Relaxed crystal structures

Zn2GaAl3 (P-3m1), relaxed in r2SCAN:
{"group": "P-3m1", "cell": {"a": 2.848, "c": 13.407}, "sites": [["Ga", "1a", 0, 0, 0], ["Zn", "2d", "1/3", "2/3", 0.1668], ["Al", "2d", "2/3", "1/3", 0.3301], ["Al", "1b", 0, 0, 0.5]]}

Cu3Zn2Ga (P4/mmm), relaxed in r2SCAN:
{"group": "P4/mmm", "cell": {"a": 2.952, "c": 8.729}, "sites": [["Ga", "1a", 0, 0, 0], ["Cu", "2h", 0.5, 0.5, 0.1703], ["Zn", "2g", 0, 0, 0.3376], ["Cu", "1d", 0.5, 0.5, 0.5]]}

Cu3Zn2Ga (P4/mmm), relaxed in PBEsol:
{"group": "P4/mmm", "cell": {"a": 2.964, "c": 8.57}, "sites": [["Ga", "1a", 0, 0, 0], ["Cu", "2h", 0.5, 0.5, 0.1702], ["Zn", "2g", 0, 0, 0.3376], ["Cu", "1d", 0.5, 0.5, 0.5]]}

Cu3Zn2Ga (Pmma), relaxed in r2SCAN:
{"group": "Pmma", "cell": {"a": 4.225, "b": 8.079, "c": 4.462}, "sites": [["Cu", "2e", 0.25, 0, 0.1813], ["Cu", "4k", 0.25, 0.3306, 0.1769], ["Zn", "4k", 0.25, 0.1636, 0.6865], ["Ga", "2f", 0.25, 0.5, 0.6903]]}

Cu3Zn2Ga (P-3m1), relaxed in r2SCAN:
{"group": "P-3m1", "cell": {"a": 4.148, "c": 5.086}, "sites": [["Ga", "1a", 0, 0, 0], ["Cu", "1b", 0, 0, 0.5], ["Cu", "2d", "1/3", "2/3", 0.1613], ["Zn", "2d", "1/3", "2/3", 0.6583]]}

Ni3Zn2Ga (P-3m1), relaxed in r2SCAN:
{"group": "P-3m1", "cell": {"a": 4.042, "c": 4.953}, "sites": [["Ga", "1a", 0, 0, 0], ["Ni", "1b", 0, 0, 0.5], ["Ni", "2d", "1/3", "2/3", 0.159], ["Zn", "2d", "1/3", "2/3", 0.6581]]}

Ag3Zn2Ga (P-3m1), relaxed in r2SCAN:
{"group": "P-3m1", "cell": {"a": 4.476, "c": 5.485}, "sites": [["Ga", "1a", 0, 0, 0], ["Ag", "1b", 0, 0, 0.5], ["Ag", "2d", "1/3", "2/3", 0.1657], ["Zn", "2d", "1/3", "2/3", 0.6604]]}

Cu2Zn3Ga (P-3m1), relaxed in r2SCAN:
{"group": "P-3m1", "cell": {"a": 4.188, "c": 5.205}, "sites": [["Ga", "1a", 0, 0, 0], ["Zn", "1b", 0, 0, 0.5], ["Cu", "2d", "1/3", "2/3", 0.1596], ["Zn", "2d", "1/3", "2/3", 0.6636]]}

Cu2GaAl3 (P-4m2), relaxed in r2SCAN:
{"group": "P-4m2", "cell": {"a": 4.05, "c": 5.732}, "sites": [["Ga", "1a", 0, 0, 0], ["Al", "1b", 0.5, 0.5, 0], ["Al", "1c", 0.5, 0.5, 0.5], ["Al", "1d", 0, 0, 0.5], ["Cu", "2g", 0, 0.5, 0.2515]]}

Cu3Zn2Ga (P3m1), relaxed in r2SCAN:
{"group": "P3m1", "cell": {"a": 12.326, "c": 7.56}, "sites": [["Zn", "1a", 0, 0, 0.218], ["Ga", "3d", 0.9192, 0.0808, 0.9382], ["Cu", "1a", 0, 0, 0.6827], ["Cu", "3d", 0.1166, 0.8834, 0.1358], ["Cu", "3d", 0.883, 0.117, 0.2593], ["Cu", "3d", 0.118, 0.882, 0.7837], ["Ga", "3d", 0.0921, 0.9079, 0.4644], ["Cu", "3d", 0.8837, 0.1163, 0.6215], ["Zn", "6e", 0.3318, 0.0191, 1.0084], ["Ga", "1b", "1/3", "2/3", 0.597], ["Zn", "3d", 0.2597, 0.7403, 0.2847], ["Cu", "1b", "1/3", "2/3", 1.0131], ["Cu", "3d", 0.4478, 0.5522, 0.4716], ["Cu", "3d", 0.215, 0.785, 0.5938], ["Cu", "3d", 0.4516, 0.5484, 0.1198], ["Cu", "3d", 0.4288, 0.5712, 0.7964], ["Ga", "3d", 0.2207, 0.7793, 0.9452], ["Zn", "6e", 0.6574, 0.6829, 0.34], ["Zn", "1c", "2/3", "1/3", 0.8832], ["Zn", "3d", 0.5916, 0.4084, 0.6074], ["Cu", "1c", "2/3", "1/3", 0.349], ["Cu", "3d", 0.7831, 0.2169, 0.8072], ["Cu", "3d", 0.5492, 0.4508, 0.9236], ["Cu", "3d", 0.7856, 0.2144, 0.4494], ["Ga", "3d", 0.7561, 0.2439, 0.1328], ["Cu", "3d", 0.551, 0.449, 0.2914], ["Zn", "6e", 0.9909, 0.3565, 0.67]]}

Cu3Zn2Ga (P2/c), relaxed in r2SCAN:
{"group": "P2/c", "cell": {"a": 5.005, "b": 4.457, "c": 6.843, "beta": 95.33}, "sites": [["Cu", "2e", 0, 0.1782, 0.25], ["Cu", "4g", 0.3343, 0.1773, 0.583], ["Zn", "4g", 0.162, 0.3129, 0.9158], ["Ga", "2f", 0.5, 0.3135, 0.25]]}
